Relaxed point defects in SnNi3 (Pm-3m)

Each is one defect in a periodic cell, named by the atoms that it adds and removes. Nearby atoms may have rearranged, and its site needn't be the most stable one. Unless it was free, the lattice is the bulk crystal's, which may come from another functional.

One Ni vacancy (Ni47Sn16), relaxed in r2SCAN:
63
Lattice="-7.3764 -7.3764 0 0 7.3764 7.3764 -7.3764 0 -7.3764" pbc="T T T"
Ni -11.066 -5.532 -5.532
Ni -12.881 -3.682 -5.532
Ni -9.216 -3.685 -5.532
Ni -7.376 -1.823 -5.532
Sn -7.376 0.065 -3.753
Ni -12.881 -5.532 -3.682
Ni -9.216 -5.532 -3.685
Sn -11.047 -3.683 -3.683
Sn -7.376 -3.685 -3.685
Ni -12.921 -1.859 -3.685
Ni -9.208 -1.829 -3.685
Ni -5.545 -1.829 -3.685
Ni -12.921 -3.685 -1.859
Ni -9.208 -0.003 -1.859
Ni -5.545 -0.003 -1.859
Ni -7.376 1.844 -1.865
Ni -7.376 -5.532 -1.823
Ni -9.208 -3.685 -1.829
Ni -5.545 -3.685 -1.829
Ni -11.065 -1.844 -1.844
Ni -7.376 -1.844 -1.844
Ni -3.688 -1.844 -1.844
Ni -12.921 -0.003 -1.829
Ni -1.832 -0.003 -1.829
Ni -3.688 1.844 -1.844
Ni -9.208 -1.859 -0.003
Ni -5.545 -1.859 -0.003
Ni -12.921 -1.829 -0.003
Ni -1.832 -1.829 -0.003
Sn -11.047 -0.006 -0.006
Sn -7.376 -0.004 -0.004
Sn -3.706 -0.006 -0.006
Ni -12.881 1.844 -0.007
Ni -9.216 1.844 -0.004
Ni -5.537 1.844 -0.004
Ni -1.871 1.844 -0.007
Sn -11.047 3.694 -0.006
Sn -7.376 3.692 -0.004
Sn -3.706 3.694 -0.006
Sn -7.376 -3.753 0.065
Sn 0 0.065 0.065
Ni -7.376 -1.865 1.844
Ni -3.688 -1.844 1.844
Ni -12.881 -0.007 1.844
Ni -9.216 -0.004 1.844
Ni -5.537 -0.004 1.844
Ni -1.871 -0.007 1.844
Ni -7.376 1.844 1.844
Ni -3.687 1.844 1.844
Ni -5.537 3.692 1.844
Ni -1.871 3.695 1.844
Ni -3.688 5.532 1.844
Sn 0 3.624 3.624
Sn -11.047 -0.006 3.694
Sn -7.376 -0.004 3.692
Sn -3.706 -0.006 3.694
Ni -5.537 1.844 3.692
Ni -1.871 1.844 3.695
Sn -3.706 3.694 3.694
Ni -1.832 5.518 3.691
Ni -3.688 1.844 5.532
Ni -1.832 3.691 5.518
Ni 0 5.532 5.532

One Sn vacancy (Ni48Sn15, net moment 5.6 μB), relaxed in r2SCAN:
63
Lattice="-7.3764 -7.3764 0 0 7.3764 7.3764 -7.3764 0 -7.3764" pbc="T T T"
Ni -7.376 -1.771 -5.605
Ni -5.605 0 -5.605
Ni -11.076 -5.537 -5.537
Ni -12.913 -3.699 -5.537
Ni -9.216 -3.677 -5.537
Ni -11.053 -1.84 -5.537
Ni -12.913 -5.537 -3.699
Ni -9.216 -5.537 -3.677
Sn -11.065 -3.688 -3.688
Sn -7.376 -3.688 -3.688
Ni -12.913 -1.84 -3.677
Ni -9.216 -1.84 -3.699
Sn -7.376 0 -3.702
Sn -3.688 0 -3.688
Ni -7.376 -5.605 -1.771
Ni -11.053 -5.537 -1.84
Ni -12.913 -3.677 -1.84
Ni -9.216 -3.699 -1.84
Ni -11.076 -1.84 -1.84
Ni -7.376 -1.848 -1.848
Ni -9.225 0 -1.848
Ni -5.528 0 -1.848
Ni -1.771 0 -1.771
Ni -7.376 1.848 -1.848
Ni -5.605 -5.605 0
Sn -7.376 -3.702 0
Sn -3.688 -3.688 0
Ni -9.225 -1.848 0
Ni -5.528 -1.848 0
Ni -1.771 -1.771 0
Sn -11.079 0 0
Sn -7.376 0 0
Sn -3.674 0 0
Ni -9.225 1.848 0
Ni -5.528 1.848 0
Ni -1.771 1.771 0
Sn -7.376 3.702 0
Sn -3.688 3.688 0
Ni -5.605 5.605 0
Ni -7.376 -1.848 1.848
Ni -9.225 0 1.848
Ni -5.528 0 1.848
Ni -1.771 0 1.771
Ni -7.376 1.848 1.848
Ni -3.677 1.84 1.84
Ni 0 1.771 1.771
Ni -5.537 3.699 1.84
Ni -1.84 3.677 1.84
Ni -3.699 5.537 1.84
Sn -7.376 0 3.702
Sn -3.688 0 3.688
Ni -5.537 1.84 3.699
Ni -1.84 1.84 3.677
Sn -3.688 3.688 3.688
Sn 0 3.688 3.688
Ni -5.537 5.537 3.677
Ni -1.84 5.537 3.699
Ni -3.699 1.84 5.537
Ni -5.537 3.677 5.537
Ni -1.84 3.699 5.537
Ni -3.677 5.537 5.537
Ni -5.605 0 5.605
Ni 0 5.605 5.605
